Relaxed crystal structures

LiMoF4 (P2/c), relaxed in HSE06:
{"group": "P2/c", "cell": {"a": 4.696, "b": 5.787, "c": 5.207, "beta": 92.08}, "sites": [["Mo", "2e", 0, 0.1484, 0.25], ["Li", "2f", 0.5, 0.612, 0.25], ["F", "4g", 0.2383, 0.1226, 0.9223], ["F", "4g", 0.2632, 0.3787, 0.4191]]}

LiMo2F7 (C2/m), relaxed in r2SCAN+U:
{"group": "C2/m", "cell": {"a": 5.452, "b": 21.539, "c": 4.548, "beta": 89.28}, "sites": [["Mo", "4g", 0, 0.4242, 0], ["Mo", "4g", 0, 0.1576, 0], ["Li", "4h", 0, 0.2803, 0.5], ["F", "4i", 0.3579, 0, 0.226], ["F", "8j", 0.8205, 0.0856, 0.2296], ["F", "8j", 0.3322, 0.1485, 0.2306], ["F", "8j", 0.8261, 0.2192, 0.2665]]}

LiMoF4 (C2221), relaxed in r2SCAN+U:
{"group": "C222_1", "cell": {"a": 10.136, "b": 5.602, "c": 5.606}, "sites": [["Mo", "4a", 0.2479, 0, 0], ["Li", "4b", 0, 0.2637, 0.25], ["F", "4a", 0.0469, 0, 0], ["F", "4a", 0.4495, 0, 0], ["F", "8c", 0.2359, 0.3188, 0.1815]]}

Li2Mo3F12 (P21/c), relaxed in r2SCAN+U:
{"group": "P2_1/c", "cell": {"a": 5.714, "b": 14.396, "c": 5.869, "beta": 115}, "sites": [["Mo", "2a", 0, 0, 0], ["Mo", "4e", -0.0343, 0.3355, -0.0139], ["Li", "4e", 0.4738, 0.3238, 0.4614], ["F", "4e", 0.8168, 0.087, 0.1503], ["F", "4e", 0.8331, 0.4272, 0.1869], ["F", "4e", 0.8807, 0.755, 0.1894], ["F", "4e", 0.278, 0.0861, 0.1179], ["F", "4e", 0.3032, 0.3994, 0.1652], ["F", "4e", 0.372, 0.7366, 0.1978]]}

Li4Mo5F19 (C2/m), relaxed in r2SCAN+U:
{"group": "C2/m", "cell": {"a": 5.327, "b": 56.007, "c": 4.595, "beta": 89.49}, "sites": [["Mo", "4g", 0, 0.4709, 0], ["Mo", "4g", 0, 0.0607, 0], ["Mo", "4g", 0, 0.3685, 0], ["Mo", "4g", 0, 0.1634, 0], ["Mo", "4g", 0, 0.266, 0], ["Li", "4h", 0, 0.4158, 0.5], ["Li", "4h", 0, 0.1082, 0.5], ["Li", "4h", 0, 0.3135, 0.5], ["Li", "4h", 0, 0.2109, 0.5], ["F", "4i", 0.3581, 0, 0.2256], ["F", "8j", 0.8255, 0.0328, 0.2334], ["F", "8j", 0.3367, 0.0573, 0.234], ["F", "8j", 0.8254, 0.0843, 0.266], ["F", "8j", 0.326, 0.1079, 0.2654], ["F", "8j", 0.8314, 0.1351, 0.2393], ["F", "8j", 0.3315, 0.1598, 0.2392], ["F", "8j", 0.8263, 0.187, 0.2655], ["F", "8j", 0.3263, 0.2105, 0.2655], ["F", "8j", 0.8315, 0.2377, 0.2392]]}

Li4Mo5F19 (C2/c), relaxed in r2SCAN+U:
{"group": "C2/c", "cell": {"a": 48.581, "b": 4.887, "c": 5.764, "beta": 90.71}, "sites": [["Mo", "4c", 0.25, 0.25, 0], ["Mo", "8f", 0.3556, 0.2494, 0.638], ["Mo", "8f", 0.4609, 0.2452, 0.2729], ["Li", "8f", 0.3028, 0.2498, 0.3193], ["Li", "8f", 0.4083, 0.2539, 0.9594], ["F", "8f", 0.2658, 0.9349, 0.7993], ["F", "8f", 0.2867, 0.4492, 0.028], ["F", "8f", 0.3188, 0.0532, 0.6112], ["F", "8f", 0.3926, 0.4426, 0.6636], ["F", "8f", 0.34, 0.569, 0.8359], ["F", "8f", 0.371, 0.9291, 0.4413], ["F", "8f", 0.4232, 0.0716, 0.265], ["F", "8f", 0.4466, 0.5818, 0.4618], ["F", "8f", 0.4742, 0.9161, 0.0844], ["F", "4e", 0, 0.9173, 0.25]]}

Li4Mo5F19 (C2/c), relaxed in r2SCAN+U:
{"group": "C2/c", "cell": {"a": 48.794, "b": 4.826, "c": 5.821, "beta": 98.01}, "sites": [["Mo", "4c", 0.25, 0.25, 0], ["Mo", "8f", 0.3553, 0.2518, 0.1231], ["Mo", "8f", 0.4609, 0.2448, 0.2326], ["Li", "8f", 0.3027, 0.2496, 0.3985], ["Li", "8f", 0.4075, 0.2463, 0.8472], ["F", "8f", 0.2679, 0.9663, 0.7943], ["F", "8f", 0.2846, 0.4855, 0.0775], ["F", "8f", 0.3208, 0.0144, 0.1208], ["F", "8f", 0.3894, 0.4964, 0.1194], ["F", "8f", 0.3372, 0.5315, 0.8739], ["F", "8f", 0.373, 0.9677, 0.3717], ["F", "8f", 0.424, 0.0504, 0.1842], ["F", "8f", 0.4456, 0.5717, 0.4148], ["F", "8f", 0.4749, 0.9217, 0.0527], ["F", "4e", 0, 0.9259, 0.25]]}

LiMoF4 (Pbcn), relaxed in r2SCAN+U:
{"group": "Pbcn", "cell": {"a": 4.781, "b": 5.824, "c": 10.22}, "sites": [["Mo", "4a", 0, 0, 0], ["Li", "4c", 0, 0.335, 0.25], ["F", "8d", 0.2366, 0.0371, 0.164], ["F", "8d", 0.7171, 0.7726, 0.0853]]}

LiMoF4 (Pbcn), relaxed in r2SCAN+U:
{"group": "Pbcn", "cell": {"a": 4.678, "b": 11.74, "c": 5.012}, "sites": [["Mo", "4c", 0, 0.323, 0.25], ["Li", "4c", 0, 0.049, 0.25], ["F", "8d", 0.238, 0.1868, 0.4129], ["F", "8d", 0.2386, 0.0614, 0.9245]]}
